Relaxed structures from a DFT study of the reaction BH3(g) → BH2* + H* (dissociative adsorption; BH2 goes to the Sn atom and H to the Ge atom) at the two atoms of one dimer (bare Ge and bare Sn) on otherwise H-covered Ge(001)-2×1

They can include metastable forms and reference structures, such as a clean host or a free molecule. Learned potentials proposed many of the starting structures, and made any amorphous part.

A slab (Ge111H46Sn), relaxed in r2SCAN+rVV10 with the first 64 atoms held:
158
Lattice="16.001 0 0 0 16.001 0 0 0 22.5" pbc="T T F"
H 2 0.829 6
H 6 0.829 6
H 10.001 0.829 6
H 14.001 0.829 6
H 2 3.171 6
H 6 3.171 6
H 10.001 3.171 6
H 14.001 3.171 6
H 2 4.829 6
H 6 4.829 6
H 10.001 4.829 6
H 14.001 4.829 6
H 2 7.171 6
H 6 7.171 6
H 10.001 7.171 6
H 14.001 7.171 6
H 2 8.83 6
H 6 8.83 6
H 10.001 8.83 6
H 14.001 8.83 6
H 2 11.172 6
H 6 11.172 6
H 10.001 11.172 6
H 14.001 11.172 6
H 2 12.83 6
H 6 12.83 6
H 10.001 12.83 6
H 14.001 12.83 6
H 2 15.172 6
H 6 15.172 6
H 10.001 15.172 6
H 14.001 15.172 6
Ge 2 2 7
Ge 6 2 7
Ge 10.001 2 7
Ge 14.001 2 7
Ge 2 6 7
Ge 6 6 7
Ge 10.001 6 7
Ge 14.001 6 7
Ge 2 10.001 7
Ge 6 10.001 7
Ge 10.001 10.001 7
Ge 14.001 10.001 7
Ge 2 14.001 7
Ge 6 14.001 7
Ge 10.001 14.001 7
Ge 14.001 14.001 7
Ge 0 2 8.414
Ge 4 2 8.414
Ge 8.001 2 8.414
Ge 12.001 2 8.414
Ge 0 6 8.414
Ge 4 6 8.414
Ge 8.001 6 8.414
Ge 12.001 6 8.414
Ge 0 10.001 8.414
Ge 4 10.001 8.414
Ge 8.001 10.001 8.414
Ge 12.001 10.001 8.414
Ge 0 14.001 8.414
Ge 4 14.001 8.414
Ge 8.001 14.001 8.414
Ge 12.001 14.001 8.414
Ge 4.032 0 9.823
Ge 7.968 0 9.82
Ge 12.036 0 9.82
Ge 15.972 0 9.819
Ge 4.027 3.999 9.819
Ge 7.972 4.002 9.825
Ge 12.029 4.004 9.828
Ge 15.967 4 9.821
Ge 4.029 8 9.819
Ge 7.976 8.001 9.823
Ge 12.046 8 9.825
Ge 15.965 8.001 9.824
Ge 4.027 12.002 9.819
Ge 7.972 11.999 9.825
Ge 12.029 11.997 9.829
Ge 15.967 12.002 9.82
Ge 2.001 0 11.148
Ge 10.001 0 11.139
Ge 1.998 3.999 11.146
Ge 1.999 8.001 11.146
Ge 10.01 8.001 11.15
Ge 1.998 12.002 11.146
Ge 9.996 4.009 11.166
Ge 9.996 11.993 11.167
Ge 6.002 0 11.319
Ge 14.008 0 11.315
Ge 5.997 3.991 11.311
Ge 14.003 4.003 11.321
Ge 6.002 8 11.309
Ge 14.008 8.001 11.336
Ge 5.996 12.01 11.311
Ge 14.004 11.999 11.321
Ge 2 2 12.511
Ge 10.004 1.994 12.508
Ge 2 6 12.508
Ge 10.052 6.025 12.545
Ge 2.001 10.002 12.508
Ge 10.052 9.976 12.545
Ge 2.001 14.001 12.511
Ge 10.004 14.007 12.508
Ge 6.001 1.999 12.783
Ge 14.004 1.998 12.775
Ge 5.984 5.997 12.76
Ge 13.992 5.992 12.793
Ge 5.984 10.004 12.76
Ge 13.992 10.01 12.792
Ge 6.002 14.002 12.783
Ge 14.004 14.004 12.776
Ge 0.119 2.001 14.071
Ge 3.883 2 14.069
Ge 8.123 1.997 14.068
Ge 11.889 1.989 14.062
Ge 0.118 6 14.064
Ge 3.88 5.998 14.069
Ge 8.084 5.97 14.074
Ge 11.914 6.059 14.143
Ge 11.915 9.943 14.143
Ge 0.118 10.003 14.064
Ge 3.88 10.003 14.069
Ge 8.084 10.031 14.074
Ge 0.119 14.001 14.07
Ge 3.883 14.002 14.07
Ge 8.123 14.004 14.068
Ge 11.889 14.014 14.062
Ge 9.013 8 15.034
Ge 0.754 0 15.331
Ge 3.249 0.001 15.332
Ge 8.76 0 15.335
Ge 11.256 0.001 15.329
Ge 0.754 4.003 15.33
Ge 3.249 3.998 15.331
Ge 8.798 3.986 15.327
Ge 11.293 3.999 15.304
Ge 0.753 8.001 15.324
Ge 3.249 8.001 15.327
Ge 0.754 11.999 15.329
Ge 3.249 12.004 15.331
Ge 8.798 12.015 15.328
Ge 11.293 12.003 15.303
Sn 11.565 8.001 15.995
H 0.221 -0.001 16.774
H 3.786 0.002 16.773
H 8.223 -0.001 16.776
H 11.792 0.002 16.771
H 0.222 4.002 16.773
H 3.789 4.002 16.772
H 8.238 4.007 16.76
H 11.787 3.963 16.762
H 0.221 8 16.768
H 3.785 8.002 16.77
H 0.222 11.998 16.773
H 3.789 12.001 16.772
H 8.238 11.993 16.761
H 11.787 12.039 16.761

A slab (Ge111H46Sn), relaxed in r2SCAN+rVV10 with the first 64 atoms held:
158
Lattice="16.001 0 0 0 16.001 0 0 0 22.5" pbc="T T F"
H 2 0.829 6
H 6 0.829 6
H 10.001 0.829 6
H 14.001 0.829 6
H 2 3.171 6
H 6 3.171 6
H 10.001 3.171 6
H 14.001 3.171 6
H 2 4.829 6
H 6 4.829 6
H 10.001 4.829 6
H 14.001 4.829 6
H 2 7.171 6
H 6 7.171 6
H 10.001 7.171 6
H 14.001 7.171 6
H 2 8.83 6
H 6 8.83 6
H 10.001 8.83 6
H 14.001 8.83 6
H 2 11.172 6
H 6 11.172 6
H 10.001 11.172 6
H 14.001 11.172 6
H 2 12.83 6
H 6 12.83 6
H 10.001 12.83 6
H 14.001 12.83 6
H 2 15.172 6
H 6 15.172 6
H 10.001 15.172 6
H 14.001 15.172 6
Ge 2 2 7
Ge 6 2 7
Ge 10.001 2 7
Ge 14.001 2 7
Ge 2 6 7
Ge 6 6 7
Ge 10.001 6 7
Ge 14.001 6 7
Ge 2 10.001 7
Ge 6 10.001 7
Ge 10.001 10.001 7
Ge 14.001 10.001 7
Ge 2 14.001 7
Ge 6 14.001 7
Ge 10.001 14.001 7
Ge 14.001 14.001 7
Ge 0 2 8.414
Ge 4 2 8.414
Ge 8.001 2 8.414
Ge 12.001 2 8.414
Ge 0 6 8.414
Ge 4 6 8.414
Ge 8.001 6 8.414
Ge 12.001 6 8.414
Ge 0 10.001 8.414
Ge 4 10.001 8.414
Ge 8.001 10.001 8.414
Ge 12.001 10.001 8.414
Ge 0 14.001 8.414
Ge 4 14.001 8.414
Ge 8.001 14.001 8.414
Ge 12.001 14.001 8.414
Ge 4.029 0 9.82
Ge 7.962 0 9.818
Ge 12.03 0 9.822
Ge 15.969 0 9.822
Ge 4.035 4 9.822
Ge 7.97 4.003 9.825
Ge 12.029 4.002 9.826
Ge 15.975 3.998 9.819
Ge 4.037 8 9.822
Ge 7.967 8.001 9.83
Ge 12.029 8 9.822
Ge 15.972 8.001 9.824
Ge 4.035 12.001 9.822
Ge 7.969 11.999 9.825
Ge 12.029 11.999 9.826
Ge 15.975 12.003 9.819
Ge 1.999 0 11.148
Ge 9.992 0 11.139
Ge 2.003 4 11.147
Ge 2.004 8 11.147
Ge 2.003 12.001 11.147
Ge 9.999 4.005 11.162
Ge 10.005 8.001 11.159
Ge 9.999 11.997 11.161
Ge 5.995 0 11.316
Ge 14 0 11.318
Ge 6 4.005 11.322
Ge 14.006 3.99 11.31
Ge 5.997 8.001 11.331
Ge 13.996 8 11.317
Ge 6 11.996 11.323
Ge 14.006 12.011 11.311
Ge 1.999 2 12.51
Ge 9.99 1.994 12.508
Ge 2.007 6 12.509
Ge 9.971 6.013 12.546
Ge 2.007 10.001 12.509
Ge 9.971 9.99 12.544
Ge 1.999 14.001 12.51
Ge 9.99 14.008 12.508
Ge 5.997 1.999 12.776
Ge 13.999 1.997 12.783
Ge 6.018 5.997 12.792
Ge 14.024 5.991 12.765
Ge 6.019 10.003 12.792
Ge 14.024 10.009 12.765
Ge 5.997 14.002 12.776
Ge 13.999 14.004 12.783
Ge 0.118 2 14.071
Ge 3.882 2 14.068
Ge 8.108 2.006 14.069
Ge 11.874 1.976 14.062
Ge 11.929 5.899 14.076
Ge 0.128 5.998 14.07
Ge 3.891 6 14.065
Ge 8.101 6.103 14.145
Ge 8.103 9.898 14.145
Ge 0.128 10.003 14.07
Ge 3.891 10 14.065
Ge 11.928 10.101 14.075
Ge 0.118 14.002 14.071
Ge 3.882 14 14.068
Ge 8.109 13.995 14.068
Ge 11.874 14.024 14.061
Sn 10.854 8 15.194
Ge 0.753 0 15.331
Ge 3.249 0 15.329
Ge 8.738 0 15.329
Ge 11.233 0 15.332
Ge 11.209 3.942 15.33
Ge 0.757 3.998 15.331
Ge 3.252 4.003 15.328
Ge 8.713 4.025 15.316
Ge 0.757 8 15.328
Ge 3.253 8 15.326
Ge 0.757 12.003 15.331
Ge 3.252 11.998 15.328
Ge 8.714 11.976 15.316
Ge 11.209 12.058 15.33
Ge 8.229 8 15.82
H 0.217 -0.001 16.773
H 3.783 0.001 16.772
H 8.206 -0.001 16.773
H 11.777 0 16.771
H 0.218 4.002 16.773
H 3.785 4 16.771
H 8.22 3.974 16.774
H 11.769 3.965 16.762
H 0.217 8 16.769
H 3.783 8.001 16.77
H 0.218 11.998 16.772
H 3.785 12.002 16.771
H 8.22 12.026 16.774
H 11.769 12.037 16.762

A slab (BGe111H49Sn), relaxed in r2SCAN+rVV10 with the first 64 atoms held:
162
Lattice="16.001 0 0 0 16.001 0 0 0 25" pbc="T T F"
H 2 0.829 6
H 6 0.829 6
H 10.001 0.829 6
H 14.001 0.829 6
H 2 3.171 6
H 6 3.171 6
H 10.001 3.171 6
H 14.001 3.171 6
H 2 4.829 6
H 6 4.829 6
H 10.001 4.829 6
H 14.001 4.829 6
H 2 7.171 6
H 6 7.171 6
H 10.001 7.171 6
H 14.001 7.171 6
H 2 8.83 6
H 6 8.83 6
H 10.001 8.83 6
H 14.001 8.83 6
H 2 11.172 6
H 6 11.172 6
H 10.001 11.172 6
H 14.001 11.172 6
H 2 12.83 6
H 6 12.83 6
H 10.001 12.83 6
H 14.001 12.83 6
H 2 15.172 6
H 6 15.172 6
H 10.001 15.172 6
H 14.001 15.172 6
Ge 2 2 7
Ge 6 2 7
Ge 10.001 2 7
Ge 14.001 2 7
Ge 2 6 7
Ge 6 6 7
Ge 10.001 6 7
Ge 14.001 6 7
Ge 2 10.001 7
Ge 6 10.001 7
Ge 10.001 10.001 7
Ge 14.001 10.001 7
Ge 2 14.001 7
Ge 6 14.001 7
Ge 10.001 14.001 7
Ge 14.001 14.001 7
Ge 0 2 8.414
Ge 4 2 8.414
Ge 8.001 2 8.414
Ge 12.001 2 8.414
Ge 0 6 8.414
Ge 4 6 8.414
Ge 8.001 6 8.414
Ge 12.001 6 8.414
Ge 0 10.001 8.414
Ge 4 10.001 8.414
Ge 8.001 10.001 8.414
Ge 12.001 10.001 8.414
Ge 0 14.001 8.414
Ge 4 14.001 8.414
Ge 8.001 14.001 8.414
Ge 12.001 14.001 8.414
Ge 4.028 0 9.821
Ge 7.961 0 9.819
Ge 12.031 0 9.822
Ge 15.969 0 9.822
Ge 4.032 3.998 9.819
Ge 7.968 4.005 9.829
Ge 12.028 4.002 9.826
Ge 15.978 3.998 9.817
Ge 4.034 8 9.821
Ge 7.963 8.001 9.829
Ge 12.032 8 9.822
Ge 15.974 8.001 9.823
Ge 4.032 12.002 9.819
Ge 7.969 11.997 9.829
Ge 12.028 11.999 9.826
Ge 15.979 12.004 9.816
Ge 1.998 0 11.15
Ge 9.992 0 11.137
Ge 2.004 4 11.149
Ge 2.004 12.001 11.149
Ge 10.002 4.006 11.167
Ge 2.004 8 11.151
Ge 10.005 8.001 11.153
Ge 10.001 11.996 11.166
Ge 5.993 0 11.318
Ge 14.001 0 11.318
Ge 5.993 4.001 11.319
Ge 14.009 3.984 11.304
Ge 5.993 8.001 11.331
Ge 13.999 8 11.317
Ge 5.993 12 11.32
Ge 14.009 12.018 11.304
Ge 1.999 2 12.512
Ge 9.99 1.992 12.51
Ge 2.009 6 12.512
Ge 9.973 6.022 12.549
Ge 2.009 10.002 12.512
Ge 9.972 9.98 12.549
Ge 1.999 14.001 12.512
Ge 9.99 14.009 12.51
Ge 5.993 1.999 12.778
Ge 14.001 1.996 12.784
Ge 5.995 5.991 12.784
Ge 14.033 5.983 12.755
Ge 5.995 10.01 12.785
Ge 14.034 10.018 12.755
Ge 5.993 14.002 12.778
Ge 14.001 14.005 12.784
Ge 0.118 2 14.073
Ge 3.879 2.002 14.073
Ge 8.107 2.003 14.068
Ge 11.875 1.974 14.061
Ge 11.947 5.885 14.068
Ge 0.127 5.995 14.067
Ge 3.882 6.005 14.08
Ge 8.081 6.054 14.117
Ge 8.081 9.946 14.118
Ge 0.128 10.007 14.067
Ge 3.882 9.997 14.079
Ge 11.946 10.117 14.067
Ge 0.119 14.001 14.073
Ge 3.879 13.999 14.073
Ge 8.107 13.999 14.069
Ge 11.875 14.028 14.061
Sn 10.96 8.002 15.209
Ge 0.753 0 15.334
Ge 3.248 0.001 15.333
Ge 8.738 0 15.332
Ge 11.232 0.001 15.336
Ge 11.208 3.939 15.332
Ge 0.756 3.998 15.335
Ge 3.252 4.003 15.337
Ge 8.713 4.013 15.327
Ge 0.745 8 15.321
Ge 3.238 8.001 15.345
Ge 0.756 12.003 15.335
Ge 3.252 11.999 15.337
Ge 8.713 11.988 15.328
Ge 11.209 12.063 15.332
Ge 8.287 7.999 15.645
H 0.214 0 16.775
H 3.782 0.001 16.775
H 8.205 0 16.774
H 11.777 0.001 16.773
H 0.21 4.003 16.773
H 3.786 3.999 16.778
H 8.21 3.975 16.778
H 11.775 3.969 16.761
H 0.19 8 16.757
H 3.734 8.003 16.795
H 0.21 11.997 16.773
H 3.787 12.002 16.777
H 8.212 12.026 16.78
H 11.776 12.034 16.76
H 6.157 7.957 16.991
B 7.279 7.988 17.46
H 7.62 6.971 18.01
H 7.571 9.027 17.997

A slab (BGe111H49Sn), relaxed in r2SCAN+rVV10 with the first 64 atoms held:
162
Lattice="16.001 0 0 0 16.001 0 0 0 25" pbc="T T F"
H 2 0.829 6
H 6 0.829 6
H 10.001 0.829 6
H 14.001 0.829 6
H 2 3.171 6
H 6 3.171 6
H 10.001 3.171 6
H 14.001 3.171 6
H 2 4.829 6
H 6 4.829 6
H 10.001 4.829 6
H 14.001 4.829 6
H 2 7.171 6
H 6 7.171 6
H 10.001 7.171 6
H 14.001 7.171 6
H 2 8.83 6
H 6 8.83 6
H 10.001 8.83 6
H 14.001 8.83 6
H 2 11.172 6
H 6 11.172 6
H 10.001 11.172 6
H 14.001 11.172 6
H 2 12.83 6
H 6 12.83 6
H 10.001 12.83 6
H 14.001 12.83 6
H 2 15.172 6
H 6 15.172 6
H 10.001 15.172 6
H 14.001 15.172 6
Ge 2 2 7
Ge 6 2 7
Ge 10.001 2 7
Ge 14.001 2 7
Ge 2 6 7
Ge 6 6 7
Ge 10.001 6 7
Ge 14.001 6 7
Ge 2 10.001 7
Ge 6 10.001 7
Ge 10.001 10.001 7
Ge 14.001 10.001 7
Ge 2 14.001 7
Ge 6 14.001 7
Ge 10.001 14.001 7
Ge 14.001 14.001 7
Ge 0 2 8.414
Ge 4 2 8.414
Ge 8.001 2 8.414
Ge 12.001 2 8.414
Ge 0 6 8.414
Ge 4 6 8.414
Ge 8.001 6 8.414
Ge 12.001 6 8.414
Ge 0 10.001 8.414
Ge 4 10.001 8.414
Ge 8.001 10.001 8.414
Ge 12.001 10.001 8.414
Ge 0 14.001 8.414
Ge 4 14.001 8.414
Ge 8.001 14.001 8.414
Ge 12.001 14.001 8.414
Ge 4.031 0 9.823
Ge 7.967 0 9.82
Ge 12.036 0 9.821
Ge 15.972 0 9.819
Ge 4.024 3.998 9.818
Ge 7.97 4.003 9.826
Ge 12.028 4.006 9.831
Ge 15.969 3.998 9.818
Ge 4.028 8 9.82
Ge 7.975 8.001 9.825
Ge 12.047 8 9.825
Ge 15.967 8.001 9.824
Ge 4.025 12.003 9.818
Ge 7.97 11.998 9.826
Ge 12.028 11.995 9.831
Ge 15.97 12.003 9.818
Ge 2 0 11.149
Ge 10 0 11.138
Ge 1.997 3.999 11.148
Ge 1.999 8 11.149
Ge 1.997 12.002 11.148
Ge 9.992 4.012 11.173
Ge 10.011 8.001 11.15
Ge 9.992 11.991 11.171
Ge 6.001 0 11.32
Ge 14.008 0 11.316
Ge 5.993 3.988 11.308
Ge 14.007 3.997 11.316
Ge 6 8.001 11.311
Ge 14.009 8 11.335
Ge 5.993 12.013 11.308
Ge 14.008 12.004 11.315
Ge 1.999 2 12.511
Ge 10.003 1.994 12.51
Ge 1.998 5.999 12.509
Ge 1.999 10.002 12.509
Ge 1.999 14.001 12.511
Ge 10.003 14.008 12.509
Ge 10.051 6.033 12.554
Ge 10.052 9.971 12.552
Ge 5.998 1.998 12.784
Ge 14.005 1.997 12.777
Ge 5.974 5.991 12.756
Ge 14.008 5.985 12.783
Ge 5.975 10.01 12.756
Ge 14.008 10.016 12.782
Ge 5.998 14.002 12.784
Ge 14.005 14.004 12.777
Ge 0.119 2.001 14.073
Ge 3.88 1.999 14.071
Ge 8.121 1.994 14.068
Ge 11.888 1.984 14.062
Ge 0.122 6 14.071
Ge 3.876 5.997 14.07
Ge 8.066 5.96 14.077
Ge 11.935 6.014 14.126
Ge 0.122 10.001 14.07
Ge 3.876 10.004 14.07
Ge 8.069 10.039 14.074
Ge 11.935 9.987 14.124
Ge 0.119 14 14.073
Ge 3.88 14.001 14.071
Ge 8.121 14.004 14.068
Ge 11.888 14.016 14.062
Ge 8.934 7.998 15.049
Ge 0.752 0 15.333
Ge 3.247 0 15.333
Ge 8.76 -0.001 15.337
Ge 11.255 -0.001 15.331
Ge 0.752 4.002 15.335
Ge 3.247 3.997 15.334
Ge 8.797 3.98 15.332
Ge 11.292 3.983 15.317
Ge 0.75 8.001 15.334
Ge 3.247 8 15.328
Ge 0.752 11.999 15.335
Ge 3.247 12.003 15.334
Ge 8.798 12.018 15.332
Ge 11.293 12.017 15.316
Sn 11.545 8.002 15.852
H 0.217 -0.001 16.775
H 3.786 0.001 16.773
H 8.22 -0.001 16.777
H 11.793 0 16.77
H 0.217 4 16.776
H 3.79 4.002 16.772
H 8.234 4.005 16.763
H 11.792 3.959 16.769
H 0.223 7.999 16.776
H 3.792 8.001 16.766
H 0.217 11.999 16.776
H 3.79 12 16.772
H 8.235 11.993 16.762
H 11.794 12.042 16.768
H 13.471 8.098 17.78
B 12.289 8.061 18.031
H 11.798 9.083 18.434
H 11.869 7.028 18.482

A slab (BGe111H49Sn), relaxed in r2SCAN+rVV10 with the first 64 atoms held:
162
Lattice="16.001 0 0 0 16.001 0 0 0 25" pbc="T T F"
H 2 0.829 6
H 6 0.829 6
H 10.001 0.829 6
H 14.001 0.829 6
H 2 3.171 6
H 6 3.171 6
H 10.001 3.171 6
H 14.001 3.171 6
H 2 4.829 6
H 6 4.829 6
H 10.001 4.829 6
H 14.001 4.829 6
H 2 7.171 6
H 6 7.171 6
H 10.001 7.171 6
H 14.001 7.171 6
H 2 8.83 6
H 6 8.83 6
H 10.001 8.83 6
H 14.001 8.83 6
H 2 11.172 6
H 6 11.172 6
H 10.001 11.172 6
H 14.001 11.172 6
H 2 12.83 6
H 6 12.83 6
H 10.001 12.83 6
H 14.001 12.83 6
H 2 15.172 6
H 6 15.172 6
H 10.001 15.172 6
H 14.001 15.172 6
Ge 2 2 7
Ge 6 2 7
Ge 10.001 2 7
Ge 14.001 2 7
Ge 2 6 7
Ge 6 6 7
Ge 10.001 6 7
Ge 14.001 6 7
Ge 2 10.001 7
Ge 6 10.001 7
Ge 10.001 10.001 7
Ge 14.001 10.001 7
Ge 2 14.001 7
Ge 6 14.001 7
Ge 10.001 14.001 7
Ge 14.001 14.001 7
Ge 0 2 8.414
Ge 4 2 8.414
Ge 8.001 2 8.414
Ge 12.001 2 8.414
Ge 0 6 8.414
Ge 4 6 8.414
Ge 8.001 6 8.414
Ge 12.001 6 8.414
Ge 0 10.001 8.414
Ge 4 10.001 8.414
Ge 8.001 10.001 8.414
Ge 12.001 10.001 8.414
Ge 0 14.001 8.414
Ge 4 14.001 8.414
Ge 8.001 14.001 8.414
Ge 12.001 14.001 8.414
Ge 4.032 0 9.823
Ge 7.968 0 9.82
Ge 12.035 0 9.822
Ge 15.969 0 9.821
Ge 4.025 3.996 9.814
Ge 7.985 4.006 9.833
Ge 12.023 4.007 9.833
Ge 15.974 3.996 9.812
Ge 4.026 8 9.817
Ge 7.97 8.001 9.823
Ge 12.044 8 9.826
Ge 15.965 8.001 9.821
Ge 4.025 12.005 9.814
Ge 7.985 11.996 9.833
Ge 12.023 11.994 9.834
Ge 15.974 12.005 9.812
Ge 2 0 11.147
Ge 10 0 11.142
Ge 1.999 3.996 11.144
Ge 1.997 8 11.145
Ge 1.998 12.005 11.144
Ge 10.003 4.039 11.203
Ge 10.002 8 11.153
Ge 10.002 11.962 11.203
Ge 6.001 0 11.322
Ge 14.004 0 11.321
Ge 5.993 3.979 11.296
Ge 14.01 3.986 11.299
Ge 5.996 8 11.309
Ge 14.007 8.001 11.332
Ge 5.993 12.022 11.296
Ge 14.01 12.014 11.3
Ge 1.999 1.999 12.51
Ge 10.004 1.999 12.511
Ge 1.996 5.998 12.503
Ge 1.996 10.003 12.502
Ge 1.999 14.002 12.51
Ge 10.003 14.002 12.512
Ge 10.057 6.069 12.596
Ge 10.057 9.932 12.596
Ge 5.971 5.977 12.736
Ge 5.971 10.024 12.735
Ge 6.002 1.998 12.785
Ge 13.999 1.999 12.778
Ge 13.996 5.968 12.757
Ge 13.995 10.033 12.759
Ge 6.002 14.003 12.784
Ge 13.998 14.002 12.778
Ge 0.116 2 14.069
Ge 3.881 1.999 14.069
Ge 8.124 1.999 14.072
Ge 11.882 1.995 14.071
Ge 0.11 5.992 14.051
Ge 3.877 5.991 14.057
Ge 8.052 5.963 14.066
Ge 0.11 10.009 14.051
Ge 3.877 10.009 14.057
Ge 8.052 10.038 14.065
Ge 0.115 14.001 14.068
Ge 3.881 14.002 14.069
Ge 8.124 14.002 14.072
Ge 11.882 14.005 14.071
Ge 11.959 6.062 14.155
Ge 11.957 9.938 14.157
Ge 0.751 0 15.329
Ge 3.246 0 15.331
Ge 8.758 0 15.337
Ge 11.254 0 15.333
Ge 0.75 4.003 15.326
Ge 3.245 3.998 15.328
Ge 8.778 3.992 15.339
Ge 11.278 4.009 15.312
Ge 0.743 8.001 15.306
Ge 3.248 8 15.308
Ge 0.75 11.998 15.326
Ge 3.245 12.003 15.328
Ge 8.777 12.009 15.339
Ge 11.277 11.992 15.312
Ge 8.296 8.001 15.357
H 10.278 7.987 15.69
Sn 12.332 8 15.992
H 0.216 -0.001 16.772
H 3.783 0.001 16.772
H 8.218 0 16.777
H 11.788 0.001 16.775
H 0.214 4.007 16.768
H 3.786 4.009 16.768
H 8.231 3.997 16.776
H 11.772 3.969 16.77
H 0.219 8.001 16.753
H 3.779 8.001 16.753
B 9.697 8.002 16.845
H 0.214 11.992 16.768
H 3.785 11.994 16.768
H 8.229 12.002 16.776
H 11.77 12.034 16.771
H 9.808 6.954 17.411
H 9.818 9.059 17.393
